Relaxed structures: Pmmn TaNi3(001) on P4/nmm ThOTe(001)

4 cells of TaNi3(001) on 5 of ThOTe(001), with [100] along [100]; the film is strained by +2.4% and −1.6% in the plane and −0.1% along its normal. The learned potential PET-MAD placed the film on the substrate, for up to three pairs of terminations. DFT then relaxed up to 6 Å on each side of the interface, with the rest of the substrate held and the rest of the film rigid, and the same atoms of each slab alone.

The interface (72 Ni, 30 O, 24 Ta, 30 Te and 30 Th atoms), relaxed in r2SCAN+rVV10:
186
Lattice="4.1307 0 0 0 20.6536 0 0 0 48" pbc="T T F"
Te 2.063 0 6.808
Te 2.063 4.131 6.808
Te 2.063 8.262 6.808
Te 2.063 12.392 6.808
Te 2.063 16.523 6.808
Th 4.127 2.065 8.359
Th 4.127 6.196 8.359
Th 4.127 10.326 8.359
Th 4.127 14.457 8.359
Th 4.127 18.588 8.359
O 0 -0.001 9.601
O 2.065 2.066 9.602
O 0 4.13 9.601
O 2.065 6.196 9.602
O 0 8.261 9.601
O 2.065 10.327 9.602
O 0 12.391 9.601
O 2.065 14.458 9.602
O 0 16.522 9.601
O 2.065 18.588 9.602
Th 2.063 0.001 10.869
Th 2.063 4.132 10.869
Th 2.063 8.262 10.869
Th 2.063 12.393 10.869
Th 2.063 16.524 10.869
Te 0 2.065 12.337
Te 0 6.196 12.337
Te 0 10.327 12.337
Te 0 14.457 12.337
Te 0 18.588 12.337
Te 2.065 0 14.465
Te 2.065 4.131 14.465
Te 2.065 8.261 14.465
Te 2.065 12.392 14.465
Te 2.065 16.523 14.465
Th 0 2.065 15.953
Th 0 6.196 15.953
Th 0 10.327 15.953
Th 0 14.457 15.953
Th 0 18.588 15.953
O 0 0 17.234
O 2.065 2.065 17.234
O 0 4.131 17.234
O 2.065 6.196 17.234
O 0 8.261 17.234
O 2.065 10.327 17.234
O 0 12.392 17.234
O 2.065 14.457 17.234
O 0 16.523 17.234
O 2.065 18.588 17.234
Th 2.065 0 18.515
Th 2.065 4.131 18.515
Th 2.065 8.261 18.515
Th 2.065 12.392 18.515
Th 2.065 16.523 18.515
Te 0 2.065 20.003
Te 0 6.196 20.003
Te 0 10.327 20.003
Te 0 14.457 20.003
Te 0 18.588 20.003
Te 2.065 0 22.131
Te 2.065 4.131 22.131
Te 2.065 8.261 22.131
Te 2.065 12.392 22.131
Te 2.065 16.523 22.131
Th 4.13 6.173 23.548
Th 4.13 10.35 23.549
Th 4.13 2.068 23.611
Th 4.13 14.455 23.611
Th 4.13 18.588 23.613
O 4.13 8.262 24.797
O 2.065 2.081 24.93
O 0 4.121 24.883
O 2.065 6.17 24.854
O 2.065 10.353 24.854
O 0 12.402 24.883
O 2.065 14.442 24.93
O 0 16.544 24.888
O 0 20.633 24.888
O 2.065 18.588 24.977
Th 2.065 8.261 26.026
Th 2.065 0.025 26.179
Th 2.065 4.162 26.179
Th 2.065 12.361 26.18
Th 2.065 16.498 26.179
Te 4.13 2.109 27.642
Te 4.13 6.316 27.554
Te 4.13 10.207 27.554
Te 4.13 14.415 27.642
Te 4.13 18.588 27.794
Ni 2.063 1.786 29.184
Ni 2.063 6.898 29.168
Ni 2.063 9.629 29.167
Ni 2.063 14.74 29.184
Ni 2.063 17.286 29.264
Ni 2.063 19.893 29.265
Ni 2.063 4.395 29.384
Ni 2.063 12.132 29.384
Ni 4.128 3.095 30.04
Ni 4.128 8.264 29.974
Ni 4.128 13.432 30.04
Ta 4.128 0.489 30.159
Ta 4.128 16.037 30.159
Ni 4.128 18.59 30.191
Ta 4.128 5.665 30.282
Ta 4.128 10.862 30.282
Ta 2.062 8.264 31.404
Ta 2.063 3.099 31.517
Ta 2.063 13.428 31.517
Ni 2.063 0.516 31.614
Ni 2.063 16.011 31.614
Ta 2.063 18.59 31.605
Ni 2.063 5.683 31.712
Ni 2.063 10.844 31.712
Ni 4.128 1.777 32.331
Ni 4.128 14.75 32.331
Ni 4.128 4.359 32.372
Ni 4.128 6.992 32.362
Ni 4.128 9.536 32.362
Ni 4.128 12.168 32.372
Ni 4.128 17.27 32.36
Ni 4.128 19.91 32.36
Ni 2.063 1.814 33.77
Ni 2.063 4.383 33.801
Ni 2.063 7.001 33.782
Ni 2.063 9.526 33.782
Ni 2.063 12.144 33.801
Ni 2.063 14.714 33.77
Ni 2.063 17.295 33.791
Ni 2.063 19.886 33.791
Ni 4.128 3.1 34.495
Ni 4.128 8.263 34.495
Ni 4.128 13.427 34.495
Ni 4.128 18.59 34.495
Ta 4.128 0.519 34.632
Ta 4.128 5.682 34.632
Ta 4.128 10.845 34.632
Ta 4.128 16.009 34.632
Ta 2.063 3.1 36.001
Ta 2.063 8.264 36.001
Ta 2.063 13.427 36.001
Ta 2.063 18.59 36.001
Ni 2.062 0.518 36.138
Ni 2.062 5.682 36.138
Ni 2.062 10.845 36.138
Ni 2.062 16.009 36.138
Ni 4.128 1.795 36.833
Ni 4.129 4.405 36.832
Ni 4.128 6.958 36.833
Ni 4.129 9.568 36.832
Ni 4.128 12.121 36.833
Ni 4.129 14.732 36.832
Ni 4.128 17.285 36.833
Ni 4.129 19.895 36.832
Ni 2.064 1.827 38.269
Ni 2.063 4.371 38.269
Ni 2.064 6.991 38.269
Ni 2.063 9.534 38.269
Ni 2.064 12.154 38.269
Ni 2.063 14.698 38.269
Ni 2.064 17.318 38.269
Ni 2.063 19.861 38.269
Ni 4.13 3.1 38.937
Ni 4.13 8.264 38.937
Ni 4.13 13.427 38.937
Ni 4.13 18.591 38.937
Ta 4.128 0.519 39.12
Ta 4.128 5.683 39.12
Ta 4.128 10.846 39.12
Ta 4.128 16.01 39.12
Ta 2.066 3.1 40.455
Ta 2.066 8.264 40.455
Ta 2.066 13.427 40.455
Ta 2.066 18.591 40.455
Ni 2.063 0.517 40.606
Ni 2.063 5.68 40.606
Ni 2.063 10.844 40.606
Ni 2.063 16.007 40.606
Ni 4.129 1.788 41.249
Ni 4.128 4.411 41.249
Ni 4.129 6.952 41.249
Ni 4.128 9.575 41.249
Ni 4.129 12.115 41.249
Ni 4.128 14.738 41.249
Ni 4.129 17.278 41.249
Ni 4.128 19.901 41.249

The strained slab of Pmmn TaNi3(001) alone (72 Ni and 24 Ta atoms), relaxed in r2SCAN+rVV10:
96
Lattice="4.1307 0 0 0 20.6536 0 0 0 25.6" pbc="T T F"
Ni 2.06 1.817 6.842
Ni 2.06 4.386 6.842
Ni 2.06 6.981 6.842
Ni 2.06 9.549 6.842
Ni 2.06 12.144 6.842
Ni 2.061 14.713 6.842
Ni 2.06 17.307 6.842
Ni 2.06 19.876 6.842
Ni 4.126 3.101 7.463
Ni 4.126 8.265 7.463
Ni 4.126 13.428 7.462
Ni 4.126 18.592 7.462
Ta 4.126 0.52 7.679
Ta 4.126 5.683 7.679
Ta 4.126 10.846 7.679
Ta 4.126 16.01 7.679
Ta 2.06 3.101 8.969
Ta 2.06 8.264 8.969
Ta 2.06 13.428 8.969
Ta 2.06 18.591 8.969
Ni 2.06 0.519 9.187
Ni 2.06 5.683 9.187
Ni 2.06 10.846 9.186
Ni 2.06 16.01 9.187
Ni 4.125 1.802 9.843
Ni 4.125 4.401 9.843
Ni 4.125 6.965 9.842
Ni 4.125 9.564 9.843
Ni 4.125 12.128 9.843
Ni 4.125 14.728 9.843
Ni 4.125 17.292 9.843
Ni 4.125 19.891 9.843
Ni 2.06 1.826 11.277
Ni 2.06 4.376 11.277
Ni 2.06 6.989 11.277
Ni 2.06 9.54 11.277
Ni 2.06 12.153 11.277
Ni 2.06 14.703 11.277
Ni 2.06 17.316 11.277
Ni 2.06 19.866 11.277
Ni 4.125 3.101 11.979
Ni 4.125 8.264 11.979
Ni 4.125 13.428 11.979
Ni 4.125 18.591 11.979
Ta 4.125 0.519 12.117
Ta 4.125 5.683 12.117
Ta 4.125 10.846 12.117
Ta 4.125 16.01 12.117
Ta 2.06 3.101 13.485
Ta 2.06 8.264 13.485
Ta 2.06 13.428 13.485
Ta 2.06 18.591 13.485
Ni 2.059 0.519 13.622
Ni 2.059 5.683 13.622
Ni 2.059 10.846 13.622
Ni 2.059 16.009 13.622
Ni 4.124 1.796 14.317
Ni 4.126 4.406 14.316
Ni 4.124 6.959 14.317
Ni 4.126 9.569 14.316
Ni 4.124 12.122 14.317
Ni 4.126 14.733 14.316
Ni 4.124 17.286 14.317
Ni 4.126 19.896 14.316
Ni 2.061 1.828 15.754
Ni 2.06 4.372 15.754
Ni 2.061 6.992 15.754
Ni 2.06 9.535 15.754
Ni 2.061 12.155 15.754
Ni 2.06 14.698 15.754
Ni 2.061 17.319 15.754
Ni 2.06 19.862 15.754
Ni 4.127 3.101 16.421
Ni 4.127 8.265 16.421
Ni 4.127 13.428 16.421
Ni 4.127 18.591 16.421
Ta 4.125 0.52 16.604
Ta 4.125 5.684 16.604
Ta 4.125 10.847 16.604
Ta 4.125 16.01 16.604
Ta 2.062 3.101 17.939
Ta 2.062 8.265 17.939
Ta 2.062 13.428 17.939
Ta 2.062 18.591 17.939
Ni 2.06 0.518 18.09
Ni 2.06 5.681 18.09
Ni 2.06 10.845 18.09
Ni 2.06 16.008 18.09
Ni 4.126 1.789 18.733
Ni 4.125 4.412 18.733
Ni 4.126 6.952 18.733
Ni 4.125 9.575 18.733
Ni 4.126 12.116 18.733
Ni 4.125 14.739 18.733
Ni 4.126 17.279 18.733
Ni 4.125 19.902 18.733
